Relaxed structures: I4/mmm VNi3(001) on Pm-3m LaAlO3(100)

5 cells of VNi3(001) on 4 of LaAlO3(100), with [2-10] along [010]; the film is strained by −3.1% and −3.1% in the plane and +3.0% along its normal. The learned potential PET-MAD placed the film on the substrate, for up to three pairs of terminations. DFT then relaxed up to 6 Å on each side of the interface, with the rest of the substrate held and the rest of the film rigid, and the same atoms of each slab alone.

The interface (20 Al, 20 La, 60 Ni, 60 O and 20 V atoms), relaxed in r2SCAN+rVV10:
180
Lattice="7.5497 0 0 0 7.5497 0 0 0 46.08" pbc="T T F"
Al 5.663 1.917 6.83
O 0.111 2.016 6.776
O 3.663 2.019 6.774
O 0.109 5.532 6.775
O 3.662 5.53 6.775
Al 5.663 5.633 6.83
O 5.662 7.549 6.787
Al 1.887 1.713 6.935
O 5.663 3.774 6.876
Al 1.886 5.838 6.936
O 1.888 0 7.065
La 3.849 0.001 8.656
La 7.475 0.002 8.656
O 5.661 1.831 8.672
O 1.887 2.134 8.679
La 3.841 3.777 8.65
La 7.483 3.776 8.651
O 1.887 5.41 8.678
O 5.661 5.715 8.672
O 1.886 7.548 10.445
O 5.661 3.774 10.53
Al 1.888 1.913 10.562
O 3.782 1.868 10.56
Al 5.662 1.879 10.581
O 7.543 1.874 10.56
Al 1.888 5.634 10.562
O 3.781 5.678 10.559
Al 5.662 5.668 10.58
O 7.543 5.672 10.56
O 5.666 7.549 10.59
O 1.892 3.774 10.696
La 0 0 12.443
La 3.775 0 12.443
O 1.887 1.887 12.443
O 5.662 1.887 12.443
La 0 3.775 12.443
La 3.775 3.775 12.443
O 1.887 5.662 12.443
O 5.662 5.662 12.443
O 1.887 0 14.33
O 5.662 0 14.33
O 0 1.887 14.33
Al 1.887 1.887 14.33
O 3.775 1.887 14.33
Al 5.662 1.887 14.33
O 1.887 3.775 14.33
O 5.662 3.775 14.33
O 0 5.662 14.33
Al 1.887 5.662 14.33
O 3.775 5.662 14.33
Al 5.662 5.662 14.33
La 0 0 16.218
La 3.775 0 16.218
O 1.887 1.887 16.218
O 5.662 1.887 16.218
La 0 3.775 16.218
La 3.775 3.775 16.218
O 1.887 5.662 16.218
O 5.662 5.662 16.218
O 1.887 0 18.105
O 5.662 0 18.105
O 0 1.887 18.105
Al 1.887 1.887 18.105
O 3.775 1.887 18.105
Al 5.662 1.887 18.105
O 1.887 3.775 18.105
O 5.662 3.775 18.105
O 0 5.662 18.105
Al 1.887 5.662 18.105
O 3.775 5.662 18.105
Al 5.662 5.662 18.105
La 3.78 0.002 19.991
La 7.544 0.001 19.994
O 1.877 1.934 19.986
O 5.663 1.905 20.008
La 0.001 3.773 19.999
La 3.771 3.775 19.994
O 1.891 5.605 19.986
O 5.665 5.654 20.009
O 1.893 7.54 21.7
O 5.65 0.006 21.934
Al 1.877 1.875 21.863
O 3.793 1.914 21.87
Al 5.656 1.897 21.913
O 7.514 1.891 21.897
O 1.867 3.769 21.904
O 3.809 5.642 21.889
Al 1.89 5.664 21.859
Al 5.67 5.671 21.913
O 7.529 5.664 21.89
O 5.678 3.787 22.018
O 1.884 1.719 23.692
O 1.902 5.753 23.7
La 3.676 7.515 23.719
La 0.083 0.039 23.75
La 3.696 3.743 23.778
La 0.083 3.855 23.8
O 5.577 1.857 23.972
O 5.728 5.775 24.023
O 1.966 3.615 25.615
V 5.428 1.8 25.882
V 5.816 5.952 26.006
Ni 3.128 2.284 26.492
Ni 7.099 0.629 26.635
Ni 5.297 3.885 26.622
Ni 0.561 5.84 26.644
Ni 4.079 7.396 26.602
V 2.979 4.884 26.734
V 0.432 3.269 26.793
V 1.804 0.294 26.862
Ni 6.24 2.474 28.414
Ni 6.925 4.775 28.44
Ni 4.7 5.591 28.374
Ni 5.521 0.246 28.487
Ni 0.991 1.805 28.518
Ni 2.457 6.332 28.509
Ni 3.279 1.048 28.577
Ni 3.952 3.322 28.554
Ni 1.685 4.097 28.574
Ni 0.197 7.053 28.64
Ni 1.73 0.287 30.327
Ni 4.768 1.784 30.304
Ni 0.166 3.291 30.313
V 5.475 4.045 30.294
Ni 3.236 4.836 30.327
Ni 6.199 6.287 30.289
V 3.99 7.081 30.344
V 6.996 1.021 30.351
V 2.479 2.557 30.372
V 0.934 5.561 30.379
Ni 5.486 0.276 32.167
Ni 3.221 1.031 32.167
Ni 0.956 1.786 32.167
Ni 6.241 2.541 32.167
Ni 3.976 3.296 32.167
Ni 1.711 4.051 32.167
Ni 6.996 4.806 32.167
Ni 4.731 5.561 32.167
Ni 2.466 6.316 32.167
Ni 0.201 7.071 32.167
V 1.711 0.276 33.998
Ni 6.996 1.031 33.998
V 4.731 1.786 33.998
Ni 2.466 2.541 33.998
V 0.201 3.296 33.998
Ni 5.486 4.051 33.998
V 3.221 4.806 33.998
Ni 0.956 5.561 33.998
V 6.241 6.316 33.998
Ni 3.976 7.071 33.998
Ni 5.486 0.277 35.805
Ni 3.221 1.032 35.806
Ni 0.956 1.787 35.805
Ni 6.241 2.542 35.806
Ni 3.976 3.297 35.805
Ni 1.711 4.052 35.806
Ni 6.996 4.807 35.805
Ni 4.731 5.562 35.806
Ni 2.466 6.317 35.805
Ni 0.201 7.072 35.806
Ni 1.711 0.278 37.636
V 6.997 1.032 37.645
Ni 4.731 1.788 37.636
V 2.467 2.542 37.645
Ni 0.201 3.298 37.636
V 5.487 4.052 37.645
Ni 3.221 4.808 37.636
V 0.957 5.562 37.645
Ni 6.241 6.318 37.636
V 3.977 7.072 37.645
Ni 5.487 0.277 39.362
Ni 3.223 1.031 39.362
Ni 0.958 1.787 39.362
Ni 6.243 2.541 39.362
Ni 3.978 3.297 39.362
Ni 1.713 4.051 39.362
Ni 6.997 4.807 39.362
Ni 4.733 5.561 39.362
Ni 2.468 6.317 39.362
Ni 0.203 7.071 39.362

The strained slab of I4/mmm VNi3(001) alone (60 Ni and 20 V atoms), relaxed in r2SCAN+rVV10:
80
Lattice="7.5497 0 0 0 7.5497 0 0 0 25.92" pbc="T T F"
V 1.687 0.286 6.561
V 4.707 1.796 6.561
V 0.176 3.306 6.561
V 3.196 4.816 6.561
V 6.216 6.326 6.561
Ni 6.971 1.041 6.7
Ni 2.441 2.551 6.7
Ni 5.461 4.061 6.7
Ni 0.931 5.571 6.7
Ni 3.951 7.08 6.7
Ni 5.461 0.286 8.438
Ni 3.196 1.041 8.438
Ni 0.931 1.796 8.438
Ni 6.216 2.551 8.438
Ni 3.951 3.306 8.438
Ni 1.686 4.061 8.438
Ni 6.971 4.816 8.438
Ni 4.706 5.571 8.438
Ni 2.441 6.326 8.438
Ni 0.176 7.081 8.438
Ni 1.686 0.286 10.257
V 6.971 1.041 10.293
Ni 4.706 1.796 10.257
V 2.441 2.551 10.293
Ni 0.176 3.306 10.257
V 5.461 4.061 10.293
Ni 3.196 4.816 10.257
V 0.931 5.571 10.293
Ni 6.216 6.326 10.257
V 3.951 7.081 10.293
Ni 5.461 0.286 12.105
Ni 3.196 1.041 12.105
Ni 0.931 1.796 12.105
Ni 6.216 2.551 12.105
Ni 3.951 3.306 12.105
Ni 1.686 4.061 12.105
Ni 6.971 4.816 12.105
Ni 4.706 5.571 12.105
Ni 2.441 6.326 12.105
Ni 0.176 7.081 12.105
V 1.686 0.286 13.936
Ni 6.971 1.041 13.936
V 4.706 1.796 13.936
Ni 2.441 2.551 13.936
V 0.176 3.306 13.936
Ni 5.461 4.061 13.936
V 3.196 4.816 13.936
Ni 0.931 5.571 13.936
V 6.216 6.326 13.936
Ni 3.951 7.081 13.936
Ni 5.461 0.287 15.743
Ni 3.196 1.042 15.744
Ni 0.931 1.796 15.743
Ni 6.216 2.552 15.744
Ni 3.951 3.306 15.743
Ni 1.686 4.062 15.744
Ni 6.971 4.816 15.743
Ni 4.706 5.572 15.744
Ni 2.441 6.326 15.743
Ni 0.176 7.082 15.744
Ni 1.686 0.287 17.574
V 6.971 1.041 17.583
Ni 4.706 1.797 17.574
V 2.442 2.551 17.583
Ni 0.176 3.307 17.574
V 5.461 4.061 17.583
Ni 3.196 4.817 17.574
V 0.932 5.571 17.583
Ni 6.216 6.327 17.574
V 3.951 7.081 17.583
Ni 5.462 0.287 19.3
Ni 3.198 1.041 19.3
Ni 0.932 1.797 19.3
Ni 6.218 2.551 19.3
Ni 3.952 3.307 19.3
Ni 1.688 4.061 19.3
Ni 6.972 4.817 19.3
Ni 4.708 5.571 19.3
Ni 2.442 6.327 19.3
Ni 0.178 7.081 19.3

The interface (20 Al, 20 La, 60 Ni, 60 O and 20 V atoms), relaxed in r2SCAN+rVV10:
180
Lattice="7.5497 0 0 0 7.5497 0 0 0 48" pbc="T T F"
O 5.663 3.775 7.4
O 1.887 1.883 8.705
La 3.934 3.773 8.694
La 7.397 3.777 8.691
O 1.878 5.673 8.706
O 5.656 1.515 8.854
O 5.662 6.032 8.855
La 3.807 -0.001 8.973
La 7.521 7.549 8.974
O 5.663 3.773 10.485
Al 1.887 1.929 10.637
Al 1.886 5.62 10.637
O 1.889 0 10.672
O 0 1.873 10.687
O 3.774 1.874 10.69
Al 5.662 1.863 10.716
O 0 5.674 10.691
O 3.774 5.673 10.687
Al 5.662 5.685 10.716
O 1.887 3.775 10.771
O 5.662 7.548 10.977
La 0.033 0.003 12.609
La 3.739 0.002 12.608
O 1.886 1.855 12.585
O 5.664 2.01 12.587
La 0.015 3.777 12.578
La 3.756 3.777 12.577
O 5.661 5.537 12.587
O 1.888 5.694 12.586
O 1.887 0 14.474
O 5.662 0 14.474
O 0 1.887 14.474
Al 1.887 1.887 14.474
O 3.775 1.887 14.474
Al 5.662 1.887 14.474
O 1.887 3.775 14.474
O 5.662 3.775 14.474
O 0 5.662 14.474
Al 1.887 5.662 14.474
O 3.775 5.662 14.474
Al 5.662 5.662 14.474
La 0 0 16.361
La 3.775 0 16.361
O 1.887 1.887 16.361
O 5.662 1.887 16.361
La 0 3.775 16.361
La 3.775 3.775 16.361
O 1.887 5.662 16.361
O 5.662 5.662 16.361
O 1.887 0 18.249
O 5.662 0 18.249
O 0 1.887 18.249
Al 1.887 1.887 18.249
O 3.775 1.887 18.249
Al 5.662 1.887 18.249
O 1.887 3.775 18.249
O 5.662 3.775 18.249
O 0 5.662 18.249
Al 1.887 5.662 18.249
O 3.775 5.662 18.249
Al 5.662 5.662 18.249
La 0 0 20.136
La 3.775 0 20.136
O 1.887 1.887 20.136
O 5.662 1.887 20.136
La 0 3.775 20.136
La 3.775 3.775 20.136
O 1.887 5.662 20.136
O 5.662 5.662 20.136
O 5.586 3.775 21.889
O 3.765 1.808 22.004
Al 1.88 1.913 22.018
Al 5.651 1.934 22.039
O 1.954 3.776 22.028
O 0.013 5.602 22.026
Al 1.884 5.637 22.019
Al 5.687 5.613 22.042
O 1.82 7.549 21.996
O 7.54 1.962 22.078
O 3.788 5.722 22.061
O 5.741 7.547 22.133
La 3.69 7.548 23.796
O 1.899 1.921 23.944
La 0.073 7.539 23.888
O 5.543 2.218 23.971
La 0.038 3.761 24.018
La 3.741 3.796 23.987
O 5.78 5.307 23.988
O 1.911 5.636 23.954
O 5.562 7.521 25.113
O 2.223 0.031 25.69
Al 5.548 1.614 25.719
O 7.412 1.825 25.724
Al 1.785 1.857 25.834
O 3.945 5.417 25.829
Al 5.769 5.889 25.787
O 0.095 6.045 25.842
O 1.766 3.771 25.919
Al 2.006 5.728 25.876
O 3.746 1.965 26.01
V 3.293 0.57 27.653
Ni 4.491 2.805 27.698
V 6.832 2.039 27.816
V 4.409 5.223 27.849
V 0.08 6.477 27.846
Ni 6.641 4.321 27.884
V 1.653 3.707 27.956
Ni 5.505 7.5 27.978
Ni 1.222 1.215 28.18
Ni 2.306 6.019 28.214
Ni 6.184 5.893 29.745
Ni 7.035 0.579 29.773
Ni 4.796 1.371 29.77
Ni 2.589 2.16 29.775
Ni 0.23 2.866 29.801
Ni 5.442 3.62 29.816
Ni 3.193 4.405 29.77
Ni 0.858 5.117 29.805
Ni 3.971 6.697 29.759
Ni 1.723 7.403 29.963
Ni 3.265 0.626 31.61
V 0.986 1.377 31.646
Ni 6.267 2.103 31.598
V 4.003 2.879 31.63
Ni 1.72 3.632 31.624
V 6.963 4.383 31.636
Ni 4.716 5.16 31.595
V 2.46 5.889 31.646
Ni 0.173 6.641 31.623
V 5.496 7.414 31.619
Ni 7.003 0.612 33.459
Ni 4.738 1.367 33.459
Ni 2.474 2.122 33.459
Ni 0.209 2.877 33.459
Ni 5.493 3.632 33.459
Ni 3.228 4.387 33.459
Ni 0.964 5.142 33.459
Ni 6.248 5.897 33.459
Ni 3.983 6.652 33.459
Ni 1.719 7.407 33.459
V 3.228 0.612 35.289
Ni 0.964 1.367 35.289
V 6.248 2.122 35.289
Ni 3.983 2.877 35.289
V 1.719 3.632 35.289
Ni 7.003 4.387 35.289
V 4.738 5.142 35.289
Ni 2.474 5.897 35.289
V 0.209 6.652 35.289
Ni 5.493 7.407 35.289
Ni 7.003 0.613 37.096
Ni 4.739 1.368 37.097
Ni 2.474 2.123 37.096
Ni 0.209 2.878 37.097
Ni 5.494 3.632 37.096
Ni 3.228 4.388 37.097
Ni 0.964 5.142 37.096
Ni 6.248 5.898 37.097
Ni 3.983 6.652 37.096
Ni 1.719 7.408 37.097
Ni 3.229 0.614 38.927
V 0.964 1.367 38.936
Ni 6.249 2.123 38.927
V 3.984 2.877 38.936
Ni 1.719 3.633 38.927
V 7.004 4.387 38.936
Ni 4.739 5.143 38.927
V 2.474 5.897 38.936
Ni 0.209 6.653 38.927
V 5.494 7.407 38.936
Ni 7.005 0.613 40.653
Ni 4.74 1.367 40.653
Ni 2.475 2.123 40.653
Ni 0.211 2.877 40.653
Ni 5.495 3.633 40.653
Ni 3.231 4.387 40.653
Ni 0.965 5.143 40.653
Ni 6.25 5.897 40.653
Ni 3.985 6.653 40.653
Ni 1.721 7.407 40.653

The interface (20 Al, 20 La, 60 Ni, 60 O and 20 V atoms), relaxed in r2SCAN+rVV10:
180
Lattice="7.5497 0 0 0 7.5497 0 0 0 48" pbc="T T F"
O 5.663 3.775 7.432
O 1.887 1.883 8.738
La 3.934 3.773 8.726
La 7.397 3.777 8.724
O 1.878 5.673 8.738
O 5.656 1.515 8.886
O 5.662 6.032 8.888
La 3.807 -0.001 9.006
La 7.521 7.549 9.006
O 5.663 3.773 10.517
O 1.889 0 10.704
O 0 1.873 10.719
Al 1.887 1.929 10.669
O 3.774 1.874 10.722
Al 5.662 1.863 10.748
Al 1.886 5.62 10.669
O 0 5.674 10.724
O 3.774 5.673 10.719
Al 5.662 5.685 10.748
O 1.887 3.775 10.803
O 5.662 7.548 11.01
La 0.033 0.003 12.641
La 3.739 0.002 12.64
O 1.886 1.855 12.618
O 5.664 2.01 12.62
La 0.015 3.777 12.611
La 3.756 3.777 12.609
O 5.661 5.537 12.619
O 1.888 5.694 12.618
O 1.887 0 14.506
O 5.662 0 14.506
O 0 1.887 14.506
Al 1.887 1.887 14.506
O 3.775 1.887 14.506
Al 5.662 1.887 14.506
O 1.887 3.775 14.506
O 5.662 3.775 14.506
O 0 5.662 14.506
Al 1.887 5.662 14.506
O 3.775 5.662 14.506
Al 5.662 5.662 14.506
La 0 0 16.394
La 3.775 0 16.394
O 1.887 1.887 16.394
O 5.662 1.887 16.394
La 0 3.775 16.394
La 3.775 3.775 16.394
O 1.887 5.662 16.394
O 5.662 5.662 16.394
O 1.887 0 18.281
O 5.662 0 18.281
O 0 1.887 18.281
Al 1.887 1.887 18.281
O 3.775 1.887 18.281
Al 5.662 1.887 18.281
O 1.887 3.775 18.281
O 5.662 3.775 18.281
O 0 5.662 18.281
Al 1.887 5.662 18.281
O 3.775 5.662 18.281
Al 5.662 5.662 18.281
La 0 0 20.169
La 3.775 0 20.169
O 1.887 1.887 20.169
O 5.662 1.887 20.169
La 0 3.775 20.169
La 3.775 3.775 20.169
O 1.887 5.662 20.169
O 5.662 5.662 20.169
O 1.992 0.001 22.024
Al 1.895 1.878 22.045
O 5.774 3.775 21.985
Al 1.894 5.67 22.043
O 7.543 1.78 22.068
Al 5.656 1.911 22.07
O 3.779 1.99 22.052
O 1.803 3.772 22.067
O 3.781 5.561 22.051
Al 5.658 5.639 22.068
O 7.542 5.768 22.061
O 5.559 0.001 22.177
La 0.045 0 23.942
O 1.895 1.85 23.939
La 0.036 3.767 23.932
O 1.89 5.692 23.92
La 3.748 0.001 23.994
O 5.627 2.102 24.016
La 3.74 3.777 23.957
O 5.632 5.457 24.014
O 5.901 0.008 25.672
O 3.787 1.679 25.819
Al 1.87 1.891 25.801
O 7.525 2.156 25.781
O 2.141 3.776 25.767
O 7.534 5.359 25.763
Al 1.868 5.648 25.774
Al 5.686 5.791 25.836
O 3.768 5.893 25.793
O 1.605 7.534 25.804
Al 5.673 1.776 25.85
Ni 3.98 1.128 27.819
Ni 7.119 2.521 27.766
Ni 4.869 3.361 27.822
Ni 2.496 4.003 27.799
Ni 0.221 4.921 27.77
Ni 3.413 6.266 27.804
Ni 1.153 7.173 27.81
Ni 6.292 0.204 27.852
Ni 5.577 5.525 28.13
Ni 1.775 1.818 28.174
Ni 2.601 0.231 29.632
Ni 5.569 1.796 29.55
Ni 0.993 3.402 29.617
Ni 3.994 4.779 29.639
V 1.804 5.585 29.594
Ni 7.146 6.343 29.633
V 0.238 1.022 29.686
V 3.331 2.567 29.699
V 6.33 4.01 29.666
V 4.815 7.113 29.671
Ni 6.32 0.284 31.495
Ni 4.062 1.05 31.498
Ni 1.793 1.802 31.469
Ni 7.079 2.549 31.493
Ni 4.819 3.307 31.495
Ni 2.539 4.066 31.5
Ni 0.281 4.829 31.496
Ni 5.567 5.569 31.474
Ni 3.308 6.321 31.498
Ni 1.049 7.087 31.492
V 2.55 0.289 33.318
Ni 0.285 1.044 33.318
V 5.57 1.799 33.318
Ni 3.305 2.554 33.318
V 1.04 3.309 33.318
Ni 6.325 4.064 33.318
V 4.06 4.819 33.318
Ni 1.795 5.574 33.318
V 7.08 6.329 33.318
Ni 4.815 7.084 33.318
Ni 6.325 0.289 35.148
Ni 4.06 1.044 35.148
Ni 1.795 1.799 35.148
Ni 7.08 2.554 35.148
Ni 4.815 3.309 35.148
Ni 2.55 4.064 35.148
Ni 0.285 4.819 35.148
Ni 5.57 5.574 35.148
Ni 3.305 6.329 35.148
Ni 1.04 7.084 35.148
Ni 2.552 0.29 36.967
V 0.285 1.044 36.961
Ni 5.572 1.8 36.967
V 3.304 2.554 36.961
Ni 1.042 3.31 36.967
V 6.324 4.064 36.961
Ni 4.062 4.82 36.967
V 1.794 5.574 36.961
Ni 7.082 6.33 36.967
V 4.814 7.083 36.961
Ni 6.326 0.289 38.798
Ni 4.061 1.044 38.797
Ni 1.796 1.799 38.798
Ni 7.081 2.554 38.797
Ni 4.816 3.309 38.798
Ni 2.551 4.064 38.797
Ni 0.286 4.819 38.798
Ni 5.571 5.574 38.797
Ni 3.306 6.329 38.798
Ni 1.042 7.084 38.797
V 2.552 0.29 40.634
Ni 0.287 1.045 40.559
V 5.572 1.8 40.634
Ni 3.306 2.555 40.559
V 1.042 3.31 40.634
Ni 6.326 4.065 40.559
V 4.062 4.82 40.634
Ni 1.796 5.575 40.559
V 7.082 6.33 40.634
Ni 4.816 7.085 40.559

The strained slab of I4/mmm VNi3(001) alone (60 Ni and 20 V atoms), relaxed in r2SCAN+rVV10:
80
Lattice="7.5497 0 0 0 7.5497 0 0 0 25.92" pbc="T T F"
Ni 6.332 0.287 6.587
Ni 4.067 1.042 6.587
Ni 1.802 1.796 6.587
Ni 7.087 2.552 6.587
Ni 4.822 3.307 6.587
Ni 2.557 4.061 6.587
Ni 0.292 4.816 6.587
Ni 5.577 5.572 6.587
Ni 3.312 6.326 6.587
Ni 1.047 7.081 6.587
Ni 2.557 0.287 8.279
V 0.292 1.042 8.341
Ni 5.577 1.797 8.279
V 3.312 2.552 8.341
Ni 1.047 3.307 8.279
V 6.332 4.061 8.341
Ni 4.067 4.816 8.279
V 1.802 5.572 8.341
Ni 7.087 6.326 8.279
V 4.822 7.081 8.341
Ni 6.332 0.287 10.158
Ni 4.067 1.042 10.158
Ni 1.802 1.796 10.158
Ni 7.087 2.552 10.158
Ni 4.822 3.307 10.158
Ni 2.557 4.061 10.158
Ni 0.292 4.816 10.158
Ni 5.577 5.571 10.158
Ni 3.312 6.326 10.158
Ni 1.047 7.081 10.158
V 2.557 0.286 11.984
Ni 0.292 1.042 11.984
V 5.577 1.796 11.984
Ni 3.312 2.551 11.984
V 1.047 3.306 11.984
Ni 6.332 4.061 11.984
V 4.067 4.816 11.984
Ni 1.802 5.571 11.984
V 7.087 6.326 11.984
Ni 4.822 7.081 11.984
Ni 6.332 0.286 13.814
Ni 4.067 1.042 13.814
Ni 1.802 1.796 13.814
Ni 7.087 2.551 13.814
Ni 4.822 3.306 13.814
Ni 2.557 4.061 13.814
Ni 0.292 4.816 13.814
Ni 5.577 5.571 13.814
Ni 3.312 6.326 13.814
Ni 1.047 7.081 13.814
Ni 2.559 0.288 15.633
V 0.291 1.041 15.627
Ni 5.579 1.798 15.633
V 3.311 2.551 15.627
Ni 1.049 3.308 15.633
V 6.331 4.061 15.627
Ni 4.069 4.817 15.633
V 1.801 5.571 15.627
Ni 7.089 6.327 15.633
V 4.821 7.081 15.627
Ni 6.333 0.287 17.465
Ni 4.068 1.041 17.463
Ni 1.803 1.797 17.465
Ni 7.088 2.551 17.463
Ni 4.823 3.307 17.465
Ni 2.558 4.061 17.463
Ni 0.293 4.817 17.465
Ni 5.578 5.571 17.463
Ni 3.313 6.327 17.465
Ni 1.048 7.081 17.463
Ni 0.293 1.042 19.226
Ni 3.313 2.552 19.226
Ni 6.333 4.062 19.226
Ni 1.803 5.572 19.226
Ni 4.823 7.082 19.226
V 2.559 0.287 19.3
V 5.579 1.797 19.3
V 1.049 3.307 19.3
V 4.069 4.817 19.3
V 7.089 6.327 19.3
